Relaxed structures from a DFT study of these cases:
- a regular C-C bond near the interface of SiO2 on the polar faces of 4H-SiC (model 4)
- a regular C-C bond with added H near the interface of SiO2 on the polar faces of 4H-SiC (model 4)

They can include metastable forms and reference structures, such as a clean host or a free molecule. Learned potentials proposed many of the starting structures, and made any amorphous part.

A periodic cell (C92H9O62Si118, charge -1), relaxed in HSE06:
281
Lattice="11.0972 0 0 -0.4268 11.089 0 -0.2095 -0.4619 25.8273" pbc="T T T"
C 10.216 9.212 0.563
C 1.646 0.392 0.728
C 9.738 1.123 0.728
C 6.71 1.918 0.696
C 0.762 3.33 0.722
C 8.884 4.124 0.654
C 7.176 9.961 0.678
C 3.77 2.573 0.841
C 5.922 4.715 0.815
C 2.945 5.535 0.788
C -0.041 6.283 0.774
C 8.048 7.031 0.801
C 5.07 7.738 0.837
C 2.186 8.563 0.774
C 4.18 10.665 0.758
Si 6.318 0.15 1.27
Si 8.451 2.373 1.31
Si 1.682 6.791 1.326
Si 9.771 7.521 1.328
Si 0.806 9.745 1.329
Si 8.919 10.458 1.267
Si 3.35 0.841 1.396
Si 0.35 1.608 1.361
Si 2.481 3.818 1.369
Si 10.594 4.572 1.355
Si 7.627 5.305 1.389
Si 4.645 6.006 1.374
Si 6.771 8.238 1.394
Si 5.446 3.057 1.531
Si 3.842 8.971 1.535
C 6.353 0.128 3.199
C 0.367 1.599 3.241
C 8.473 2.35 3.215
C 10.606 4.559 3.241
C 1.665 6.792 3.232
C 9.767 7.526 3.228
C 0.797 9.726 3.226
C 8.914 10.46 3.184
C 3.357 0.846 3.278
C 2.496 3.814 3.26
C 7.627 5.294 3.27
C 4.657 6.019 3.268
C 6.778 8.254 3.27
C 5.481 3.06 3.358
C 3.812 8.988 3.362
Si 9.752 1.104 3.85
Si 1.643 0.363 3.881
Si 6.784 1.833 3.896
Si 3.764 2.574 3.924
Si 0.789 3.327 3.875
Si 8.907 4.062 3.884
Si 5.926 4.801 3.917
Si 2.935 5.543 3.874
Si -0.051 6.292 3.862
Si 8.065 7.023 3.886
Si 5.089 7.742 3.925
Si 2.077 8.5 3.899
Si 10.185 9.241 3.864
Si 7.205 9.982 3.854
Si 4.234 10.729 3.909
C 9.755 1.103 5.738
C 0.797 3.323 5.745
C -0.057 6.284 5.748
C 10.185 9.245 5.749
C 7.203 9.979 5.739
C 1.647 0.366 5.762
C 6.786 1.836 5.772
C 3.782 2.578 5.789
C 8.909 4.054 5.76
C 5.925 4.804 5.777
C 2.933 5.545 5.754
C 8.059 7.017 5.766
C 5.077 7.754 5.791
C 2.073 8.504 5.772
C 4.228 10.727 5.783
Si 8.058 0.601 6.403
Si 5.082 1.354 6.433
Si 2.072 2.096 6.401
Si 10.194 2.825 6.394
Si 7.203 3.569 6.408
Si 4.214 4.309 6.396
Si 1.223 5.047 6.38
Si 9.335 5.776 6.404
Si 6.351 6.523 6.415
Si 3.36 7.267 6.398
Si 0.363 8.009 6.395
Si 8.478 8.748 6.39
Si 5.504 9.488 6.412
Si 2.511 10.233 6.402
Si 10.605 10.972 6.403
C 11.026 -0.102 8.287
C 8.048 0.569 8.271
C 5.099 1.353 8.316
C 2.085 2.104 8.281
C 10.23 2.831 8.265
C 7.181 3.592 8.274
C 4.214 4.306 8.271
C 1.227 5.05 8.26
C 9.326 5.758 8.286
C 6.335 6.528 8.294
C 3.359 7.266 8.28
C 0.363 8.009 8.283
C 8.476 8.739 8.28
C 5.498 9.485 8.307
C 2.514 10.234 8.287
Si 1.646 0.384 8.891
Si 3.804 2.576 8.895
Si 0.802 3.335 8.909
Si 5.915 4.795 8.905
Si 2.934 5.529 8.879
Si -0.067 6.263 8.883
Si 8.051 7.002 8.89
Si 5.061 7.765 8.919
Si 2.081 8.503 8.891
Si 10.179 9.265 8.893
Si 7.211 9.973 8.932
Si 4.224 10.724 8.938
Si 9.701 1.149 8.97
Si 6.856 1.863 8.972
Si 8.903 3.984 8.964
H 8.494 2.335 9.591
C 2.94 5.513 10.745
C 1.671 0.393 10.762
C 3.788 2.578 10.766
C 0.791 3.34 10.812
C 5.913 4.784 10.793
C -0.044 6.271 10.755
C 8.035 7.019 10.76
C 5.057 7.764 10.813
C 2.084 8.496 10.767
C 10.188 9.249 10.772
C 7.212 9.983 10.841
C 4.213 10.699 10.846
C 9.779 1.057 10.883
C 6.74 1.831 10.873
C 8.937 4.106 10.876
Si 1.669 6.751 11.342
Si 9.764 7.509 11.318
Si 0.811 9.757 11.35
Si 3.372 0.88 11.427
Si 0.375 1.601 11.416
Si 8.488 2.344 11.413
Si 5.463 3.056 11.448
Si 2.521 3.785 11.408
Si 7.616 5.295 11.419
Si 4.629 6.024 11.388
Si 6.778 8.256 11.424
Si 6.348 0.117 11.486
Si 10.631 4.591 11.499
Si 3.76 8.976 11.475
Si 8.924 10.438 11.524
C 9.756 7.507 13.136
C 1.705 6.696 13.184
C 0.853 9.806 13.192
C 3.41 1.038 13.348
C 0.362 1.617 13.274
C 2.645 3.663 13.312
C 7.568 5.278 13.303
C 4.605 6.031 13.26
C 6.782 8.244 13.319
C 6.353 0.116 13.387
C 8.47 2.359 13.398
C 5.307 3.014 13.365
C 10.665 4.613 13.505
C 3.736 8.976 13.451
C 8.926 10.407 13.552
C 3.782 2.578 13.775
Si 8.105 7.014 13.811
Si 1.676 0.425 13.86
Si 5.817 4.774 13.886
Si 2.938 5.46 13.859
Si 0.01 6.479 13.921
Si 5.09 7.709 13.917
Si 1.905 8.426 13.91
Si 10.356 9.104 13.927
Si 9.779 1.115 13.986
Si 6.744 1.864 13.99
Si 0.87 3.287 13.959
Si 8.87 4.106 14.004
Si 4.192 10.757 13.964
Si 7.14 9.935 14.062
H 3.759 2.59 14.867
C 0.391 8.013 15.133
O 8.441 6.986 15.426
O 1.506 0.444 15.512
O 5.646 4.897 15.518
O 2.811 5.436 15.495
O 5.36 7.502 15.537
O 10.061 1.21 15.625
O 6.916 1.916 15.631
O 0.895 3.019 15.606
O 8.615 4.356 15.637
O 4.237 10.663 15.611
O 6.753 9.852 15.693
Si 0.472 1.536 16.154
H 0.396 8.073 16.213
Si 8.454 5.748 16.471
Si 5.604 6.205 16.487
Si 5.435 10.205 16.603
Si 2.895 5.494 17.098
Si 6.711 1.836 17.221
O 7.04 6.024 17.276
O 9.772 5.751 17.401
O 1.442 6.093 17.528
O 4.3 6.262 17.458
O 6.235 0.348 17.57
O 5.512 2.851 17.576
O 0.565 1.454 17.748
O 4.846 9.198 17.759
O 3.193 4.111 17.889
O 7.995 2.014 18.211
Si -0.027 6.212 18.219
Si 4.463 3.434 18.642
O -0.346 7.769 18.562
O 10.497 10.385 19.13
Si 0.235 0.878 19.209
Si 4.568 9.623 19.308
O 3.93 -0.258 19.48
O 3.743 2.295 19.486
O 0.042 5.254 19.545
Si -0.025 8.956 19.606
O 5.392 4.314 19.663
O 10.103 1.767 19.798
Si 8.484 1.96 19.767
O 1.574 9.011 19.755
O 5.948 9.983 20.011
O 1.58 0.948 20.113
Si 3.197 0.983 20.196
O 2.245 6.473 20.235
O 4.014 8.37 20.183
O 7.913 3.369 20.377
Si 2.519 8.025 20.619
O 7.938 0.757 20.724
Si 6.438 3.895 20.84
Si 1.074 5.466 20.752
O 8.246 9.282 20.951
O 10.563 8.497 21.075
Si 7.051 10.342 21.09
O 1.788 4.165 21.404
O 5.797 2.616 21.586
O 8.576 6.762 21.738
O 3.637 1.109 21.763
Si 9.153 8.271 21.805
O 6.554 5.15 21.851
O 0.381 6.19 22.023
O 2.137 8.213 22.197
Si 4.569 2.187 22.518
O 6.536 10.067 22.607
Si 7.486 6.108 22.748
O 3.783 3.539 22.933
Si 2.428 4.377 22.896
Si 1.376 7.03 23.02
O 2.59 5.954 23.297
O 6.628 7.379 23.372
O 9.198 8.577 23.407
Si 6.236 8.944 23.743
O 5.2 1.577 23.886
O 8.224 5.172 23.888
O 4.632 9.033 23.968
O 0.981 1.428 24.13
O 7.653 2.553 24.065
O 10.119 3.264 24.107
O 1.473 3.912 24.084
O -0.014 10.063 24.091
O 2.968 -0.345 24.165
O 0.33 7.474 24.169
Si 10.379 8.685 24.527
Si 8.649 3.736 24.593
Si 1.472 0.007 24.705
Si 0.467 2.846 24.707
Si 6.27 2.287 24.877
Si 3.462 9.625 24.902
O 7.028 9.449 25.063
O 5.749 3.843 25.24
O 2.447 8.336 25.229
H 9.539 0.674 25.457
H 2.764 5.085 25.526
H -0.251 5.81 25.508
H 7.803 6.563 25.539
H 3.629 2.117 25.577
H 4.797 7.288 25.573

A periodic cell (C92H9O62Si118, charge -1), relaxed in HSE06:
281
Lattice="11.0972 0 0 -0.4268 11.089 0 -0.2095 -0.4619 25.8273" pbc="T T T"
C 10.215 9.211 0.564
C 1.645 0.391 0.727
C 9.737 1.123 0.728
C 6.708 1.918 0.697
C 0.762 3.33 0.72
C 8.883 4.125 0.656
C 7.173 9.96 0.675
C 3.766 2.574 0.844
C 5.92 4.715 0.814
C 2.945 5.532 0.799
C -0.041 6.283 0.775
C 8.045 7.034 0.804
C 5.07 7.735 0.846
C 2.185 8.561 0.777
C 4.178 10.663 0.758
Si 6.317 0.148 1.268
Si 8.449 2.373 1.314
Si 1.682 6.789 1.33
Si 9.769 7.519 1.329
Si 0.805 9.744 1.33
Si 8.916 10.456 1.266
Si 3.349 0.841 1.397
Si 0.351 1.609 1.36
Si 2.476 3.816 1.381
Si 10.596 4.571 1.355
Si 7.622 5.307 1.389
Si 4.646 6.003 1.388
Si 6.771 8.242 1.404
Si 5.441 3.061 1.532
Si 3.842 8.969 1.538
C 6.351 0.123 3.193
C 0.37 1.6 3.235
C 8.471 2.35 3.218
C 10.608 4.559 3.236
C 1.665 6.79 3.236
C 9.766 7.523 3.23
C 0.796 9.724 3.227
C 8.912 10.454 3.178
C 3.357 0.845 3.279
C 2.485 3.812 3.272
C 7.62 5.299 3.265
C 4.659 6.014 3.283
C 6.777 8.262 3.281
C 5.472 3.065 3.354
C 3.811 8.984 3.366
Si 9.759 1.095 3.837
Si 1.643 0.364 3.879
Si 6.769 1.83 3.884
Si 3.758 2.575 3.926
Si 0.774 3.322 3.898
Si 8.906 4.074 3.873
Si 5.932 4.793 3.941
Si 2.934 5.539 3.883
Si -0.051 6.288 3.86
Si 8.06 7.026 3.887
Si 5.09 7.74 3.932
Si 2.077 8.498 3.899
Si 10.183 9.238 3.861
Si 7.206 9.994 3.873
Si 4.234 10.726 3.907
C 9.792 1.062 5.698
C 6.727 1.82 5.737
C 8.918 4.112 5.724
C 1.656 0.36 5.763
C 3.762 2.577 5.794
C 0.753 3.31 5.775
C 5.948 4.779 5.807
C 2.931 5.537 5.765
C -0.049 6.285 5.75
C 8.056 7.034 5.771
C 5.081 7.753 5.801
C 2.075 8.499 5.776
C 10.189 9.233 5.751
C 7.211 10.017 5.765
C 4.223 10.715 5.785
Si 8.083 0.714 6.431
Si 5.061 1.349 6.406
Si 2.046 2.103 6.397
Si 10.072 2.791 6.428
Si 7.283 3.489 6.438
Si 4.228 4.304 6.393
Si 1.212 5.028 6.378
Si 9.337 5.795 6.377
Si 6.353 6.507 6.412
Si 3.363 7.261 6.396
Si 0.367 8.004 6.388
Si 8.469 8.769 6.385
Si 5.52 9.496 6.408
Si 2.514 10.226 6.395
Si 10.615 10.959 6.373
H 8.492 2.33 7.022
C -0.056 -0.117 8.275
C 8.052 0.592 8.334
C 5.075 1.346 8.307
C 2.075 2.103 8.286
C 10.206 2.826 8.336
C 7.197 3.576 8.338
C 4.216 4.302 8.277
C 1.225 5.046 8.267
C 9.331 5.782 8.277
C 6.337 6.525 8.3
C 3.36 7.263 8.284
C 0.366 8.008 8.284
C 8.475 8.747 8.284
C 5.501 9.486 8.312
C 2.513 10.229 8.287
Si 1.655 0.382 8.887
Si 9.754 1.097 8.944
Si 6.783 1.842 8.946
Si 3.79 2.58 8.891
Si 0.801 3.335 8.923
Si 8.919 4.057 8.939
Si 5.913 4.796 8.916
Si 2.935 5.526 8.876
Si -0.057 6.268 8.88
Si 8.045 7.014 8.886
Si 5.063 7.763 8.916
Si 2.083 8.499 8.89
Si 10.18 9.254 8.888
Si 7.209 9.973 8.943
Si 4.218 10.712 8.934
C 2.94 5.513 10.748
C 1.664 0.394 10.762
C 6.78 1.842 10.849
C 3.794 2.576 10.767
C 0.8 3.343 10.825
C 8.925 4.066 10.85
C 5.907 4.789 10.805
C -0.051 6.269 10.757
C 8.037 7.012 10.761
C 5.057 7.765 10.816
C 2.083 8.496 10.77
C 10.186 9.257 10.772
C 4.214 10.704 10.847
C 9.751 1.089 10.857
C 7.21 9.975 10.851
Si 1.668 6.748 11.344
Si 9.762 7.512 11.319
Si 3.369 0.881 11.428
Si 0.37 1.608 11.41
Si 5.471 3.059 11.443
Si 2.529 3.787 11.413
Si 7.613 5.288 11.413
Si 4.625 6.028 11.393
Si 6.776 8.249 11.43
Si 0.811 9.757 11.35
Si 6.354 0.118 11.48
Si 8.487 2.345 11.489
Si 10.631 4.584 11.493
Si 3.762 8.976 11.476
Si 8.915 10.444 11.517
C 9.756 7.51 13.137
C 1.705 6.694 13.188
C 0.853 9.806 13.194
C 3.408 1.038 13.349
C 0.355 1.612 13.27
C 2.647 3.662 13.317
C 7.574 5.275 13.299
C 4.604 6.031 13.266
C 6.782 8.241 13.323
C 6.352 0.12 13.383
C 8.469 2.358 13.416
C 5.309 3.01 13.362
C 10.66 4.611 13.502
C 3.736 8.975 13.454
C 8.925 10.41 13.549
C 3.783 2.575 13.777
Si 8.106 7.014 13.812
Si 1.675 0.423 13.86
Si 5.819 4.774 13.884
Si 2.938 5.459 13.865
Si 0.009 6.481 13.922
Si 5.09 7.708 13.922
Si 1.905 8.425 13.913
Si 10.357 9.104 13.927
Si 9.785 1.106 13.996
Si 6.734 1.861 14.001
Si 0.869 3.285 13.955
Si 8.873 4.115 14.014
Si 4.19 10.756 13.963
Si 7.138 9.935 14.06
H 3.764 2.587 14.868
C 0.39 8.014 15.135
O 8.442 6.98 15.425
O 1.503 0.446 15.51
O 5.655 4.897 15.515
O 2.813 5.433 15.499
O 5.362 7.501 15.541
O 10.06 1.209 15.63
O 6.92 1.917 15.635
O 0.89 3.018 15.601
O 8.615 4.354 15.642
O 4.239 10.668 15.609
O 6.751 9.856 15.689
Si 0.474 1.537 16.16
H 0.393 8.073 16.215
Si 8.456 5.749 16.477
Si 5.606 6.202 16.49
Si 5.434 10.206 16.605
Si 2.896 5.492 17.103
Si 6.712 1.837 17.227
O 7.041 6.023 17.279
O 9.776 5.75 17.401
O 1.442 6.093 17.527
O 4.303 6.259 17.459
O 6.236 0.348 17.569
O 5.511 2.852 17.573
O 0.568 1.456 17.751
O 4.844 9.198 17.757
O 3.193 4.109 17.891
O 7.997 2.014 18.212
Si -0.025 6.213 18.224
Si 4.464 3.432 18.645
O -0.346 7.769 18.56
O 10.499 10.384 19.128
Si 0.237 0.876 19.214
Si 4.569 9.62 19.31
O 3.932 -0.261 19.48
O 3.744 2.289 19.482
O 0.043 5.252 19.546
Si -0.024 8.954 19.609
O 5.395 4.311 19.663
O 10.103 1.764 19.798
Si 8.484 1.958 19.771
O 1.575 9.008 19.755
O 5.953 9.978 20.005
O 1.582 0.946 20.114
Si 3.2 0.98 20.199
O 2.244 6.471 20.23
O 4.014 8.366 20.18
O 7.914 3.367 20.376
Si 2.518 8.023 20.62
O 7.936 0.753 20.722
Si 6.439 3.892 20.843
Si 1.075 5.464 20.755
O 8.248 9.282 20.951
O 10.562 8.494 21.073
Si 7.05 10.338 21.091
O 1.79 4.163 21.403
O 5.798 2.609 21.581
O 8.573 6.76 21.736
O 3.64 1.107 21.763
Si 9.152 8.268 21.808
O 6.554 5.147 21.851
O 0.382 6.19 22.023
O 2.136 8.21 22.196
Si 4.572 2.185 22.52
O 6.529 10.062 22.604
Si 7.485 6.107 22.751
O 3.789 3.541 22.924
Si 2.431 4.374 22.897
Si 1.376 7.028 23.023
O 2.59 5.953 23.295
O 6.624 7.377 23.366
O 9.198 8.574 23.408
Si 6.23 8.94 23.744
O 5.203 1.577 23.886
O 8.224 5.173 23.888
O 4.627 9.03 23.966
O 0.975 1.424 24.127
O 7.652 2.556 24.065
O 10.121 3.269 24.105
O 1.479 3.905 24.082
O -0.013 10.058 24.089
O 2.966 -0.347 24.163
O 0.327 7.47 24.169
Si 10.378 8.683 24.53
Si 8.65 3.737 24.597
Si 1.471 0.004 24.706
Si 0.468 2.844 24.708
Si 6.27 2.29 24.881
Si 3.458 9.623 24.904
O 7.025 9.442 25.06
O 5.744 3.845 25.238
O 2.444 8.333 25.229
H 9.537 0.675 25.457
H 2.77 5.077 25.537
H -0.249 5.813 25.509
H 7.798 6.574 25.541
H 3.618 2.123 25.58
H 4.8 7.28 25.583

A periodic cell (C92H9O62Si118, net moment 1 μB), relaxed in HSE06:
281
Lattice="11.0972 0 0 -0.4268 11.089 0 -0.2095 -0.4619 25.8273" pbc="T T T"
C 10.215 9.212 0.563
C 1.645 0.393 0.728
C 9.738 1.124 0.73
C 6.71 1.918 0.699
C 0.761 3.33 0.724
C 8.884 4.124 0.657
C 7.175 9.962 0.676
C 3.769 2.574 0.844
C 5.922 4.715 0.817
C 2.945 5.535 0.792
C -0.041 6.282 0.775
C 8.047 7.031 0.803
C 5.07 7.737 0.84
C 2.185 8.564 0.774
C 4.18 10.665 0.76
Si 6.317 0.15 1.265
Si 8.45 2.374 1.307
Si 1.682 6.792 1.321
Si 9.771 7.521 1.322
Si 0.805 9.745 1.323
Si 8.919 10.457 1.262
Si 3.349 0.841 1.391
Si 0.35 1.608 1.357
Si 2.479 3.818 1.367
Si 10.594 4.572 1.352
Si 7.627 5.305 1.387
Si 4.646 6.005 1.374
Si 6.771 8.24 1.391
Si 5.445 3.057 1.53
Si 3.842 8.971 1.531
C 6.353 0.128 3.2
C 0.366 1.599 3.243
C 8.473 2.351 3.218
C 10.605 4.559 3.243
C 1.665 6.792 3.231
C 9.767 7.525 3.227
C 0.797 9.726 3.224
C 8.913 10.461 3.185
C 3.357 0.847 3.277
C 2.493 3.814 3.264
C 7.627 5.295 3.273
C 4.658 6.018 3.272
C 6.778 8.257 3.273
C 5.48 3.061 3.361
C 3.812 8.987 3.362
Si 9.752 1.104 3.843
Si 1.644 0.363 3.873
Si 6.783 1.833 3.889
Si 3.761 2.574 3.917
Si 0.786 3.326 3.872
Si 8.906 4.063 3.878
Si 5.927 4.8 3.916
Si 2.934 5.543 3.871
Si -0.05 6.292 3.854
Si 8.064 7.025 3.879
Si 5.088 7.743 3.921
Si 2.077 8.5 3.892
Si 10.185 9.24 3.855
Si 7.205 9.985 3.85
Si 4.233 10.727 3.901
C 9.755 1.103 5.742
C -0.055 6.284 5.745
C 10.185 9.243 5.747
C 7.203 9.983 5.746
C 1.648 0.366 5.759
C 6.783 1.837 5.776
C 3.779 2.578 5.788
C 0.791 3.322 5.754
C 8.909 4.056 5.763
C 5.927 4.802 5.786
C 2.933 5.544 5.756
C 8.058 7.02 5.765
C 5.078 7.754 5.791
C 2.074 8.503 5.771
C 4.227 10.725 5.78
Si 8.058 0.607 6.399
Si 5.074 1.352 6.416
Si 2.069 2.095 6.396
Si 10.187 2.824 6.39
Si 7.207 3.565 6.404
Si 4.213 4.309 6.392
Si 1.223 5.048 6.376
Si 9.337 5.784 6.386
Si 6.351 6.524 6.411
Si 3.361 7.267 6.394
Si 0.366 8.009 6.388
Si 8.479 8.75 6.385
Si 5.503 9.488 6.407
Si 2.511 10.23 6.394
Si 10.61 10.967 6.384
C -0.055 -0.118 8.276
C 8.053 0.594 8.289
C 5.074 1.346 8.307
C 2.076 2.104 8.28
C 10.203 2.826 8.286
C 7.198 3.576 8.294
C 4.216 4.303 8.27
C 1.225 5.048 8.26
C 9.332 5.784 8.276
C 6.338 6.525 8.294
C 3.36 7.265 8.279
C 0.366 8.01 8.28
C 8.476 8.747 8.278
C 5.501 9.487 8.306
C 2.514 10.23 8.283
Si 1.658 0.382 8.89
Si 9.755 1.096 8.938
Si 6.783 1.843 8.941
Si 3.79 2.583 8.895
Si 0.8 3.337 8.915
Si 8.92 4.06 8.933
Si 5.914 4.797 8.909
Si 2.936 5.529 8.879
Si -0.055 6.271 8.883
Si 8.045 7.016 8.89
Si 5.061 7.763 8.919
Si 2.083 8.501 8.891
Si 10.182 9.252 8.893
Si 7.209 9.974 8.937
Si 4.217 10.711 8.938
H 8.497 2.34 9.612
C 2.94 5.513 10.744
C 1.667 0.394 10.759
C 3.792 2.577 10.764
C 0.793 3.342 10.812
C 5.911 4.786 10.793
C -0.048 6.27 10.754
C 8.037 7.016 10.758
C 5.057 7.765 10.812
C 2.084 8.497 10.767
C 10.187 9.255 10.77
C 7.211 9.982 10.84
C 4.214 10.703 10.844
C 9.761 1.077 10.862
C 6.765 1.839 10.854
C 8.93 4.082 10.854
Si 1.67 6.75 11.346
Si 9.764 7.512 11.321
Si 3.37 0.881 11.43
Si 0.376 1.607 11.412
Si 5.465 3.062 11.446
Si 2.525 3.788 11.411
Si 7.611 5.294 11.416
Si 4.626 6.027 11.391
Si 6.776 8.253 11.428
Si 0.812 9.757 11.352
Si 6.351 0.115 11.484
Si 8.487 2.345 11.498
Si 10.635 4.589 11.499
Si 3.761 8.975 11.48
Si 8.918 10.438 11.524
C 9.756 7.51 13.136
C 1.706 6.694 13.186
C 0.853 9.806 13.192
C 3.409 1.039 13.347
C 0.356 1.614 13.267
C 2.644 3.662 13.312
C 7.573 5.276 13.296
C 4.605 6.03 13.26
C 6.783 8.244 13.317
C 6.353 0.12 13.382
C 8.469 2.36 13.421
C 5.309 3.012 13.361
C 10.662 4.612 13.499
C 3.736 8.976 13.451
C 8.925 10.41 13.547
C 3.782 2.576 13.773
Si 8.106 7.016 13.814
Si 1.675 0.424 13.862
Si 5.818 4.775 13.888
Si 2.938 5.459 13.866
Si 0.01 6.482 13.924
Si 5.091 7.708 13.922
Si 1.905 8.426 13.914
Si 10.358 9.104 13.929
Si 9.786 1.107 13.999
Si 6.733 1.862 14.006
Si 0.869 3.285 13.959
Si 8.873 4.117 14.018
Si 4.191 10.756 13.967
Si 7.137 9.936 14.064
H 3.762 2.59 14.864
C 0.39 8.014 15.134
O 8.442 6.982 15.424
O 1.504 0.447 15.509
O 5.653 4.898 15.515
O 2.812 5.431 15.498
O 5.364 7.5 15.536
O 10.064 1.206 15.629
O 6.918 1.92 15.636
O 0.89 3.017 15.601
O 8.614 4.359 15.64
O 4.241 10.667 15.609
O 6.75 9.855 15.688
Si 0.475 1.536 16.166
H 0.395 8.072 16.215
Si 8.456 5.752 16.481
Si 5.605 6.204 16.493
Si 5.435 10.206 16.61
Si 2.893 5.492 17.105
Si 6.711 1.841 17.232
O 7.04 6.026 17.278
O 9.777 5.751 17.399
O 1.44 6.093 17.523
O 4.299 6.263 17.456
O 6.239 0.35 17.569
O 5.507 2.853 17.572
O 0.57 1.456 17.754
O 4.846 9.198 17.758
O 3.192 4.11 17.891
O 7.997 2.021 18.213
Si -0.025 6.214 18.226
Si 4.462 3.432 18.648
O -0.346 7.771 18.559
O 10.498 10.386 19.129
Si 0.236 0.877 19.218
Si 4.568 9.619 19.312
O 3.931 -0.261 19.478
O 3.744 2.29 19.486
O 0.042 5.252 19.547
Si -0.024 8.956 19.608
O 5.394 4.311 19.664
O 10.104 1.769 19.799
Si 8.486 1.963 19.772
O 1.575 9.009 19.755
O 5.95 9.981 20.008
O 1.581 0.946 20.119
Si 3.199 0.978 20.199
O 2.241 6.47 20.234
O 4.015 8.364 20.181
O 7.914 3.37 20.38
Si 2.518 8.022 20.619
O 7.938 0.756 20.722
Si 6.438 3.894 20.845
Si 1.073 5.463 20.756
O 8.247 9.282 20.949
O 10.564 8.493 21.074
Si 7.052 10.341 21.088
O 1.787 4.162 21.407
O 5.799 2.613 21.588
O 8.573 6.76 21.737
O 3.64 1.103 21.765
Si 9.152 8.268 21.802
O 6.551 5.148 21.855
O 0.38 6.188 22.027
O 2.137 8.211 22.198
Si 4.57 2.184 22.518
O 6.536 10.067 22.606
Si 7.484 6.109 22.749
O 3.784 3.535 22.936
Si 2.431 4.375 22.898
Si 1.377 7.027 23.02
O 2.591 5.953 23.3
O 6.629 7.379 23.377
O 9.198 8.574 23.406
Si 6.239 8.944 23.741
O 5.2 1.575 23.889
O 8.222 5.175 23.893
O 4.635 9.033 23.972
O 0.978 1.428 24.131
O 7.655 2.553 24.069
O 10.12 3.269 24.11
O 1.48 3.912 24.091
O -0.014 10.062 24.093
O 2.968 -0.343 24.168
O 0.333 7.472 24.174
Si 10.379 8.683 24.521
Si 8.648 3.739 24.59
Si 1.472 0.007 24.701
Si 0.469 2.848 24.705
Si 6.269 2.287 24.875
Si 3.463 9.626 24.899
O 7.03 9.452 25.063
O 5.747 3.842 25.244
O 2.45 8.335 25.231
H 9.538 0.676 25.459
H 2.767 5.083 25.529
H -0.25 5.81 25.509
H 7.8 6.562 25.541
H 3.63 2.12 25.579
H 4.798 7.286 25.576
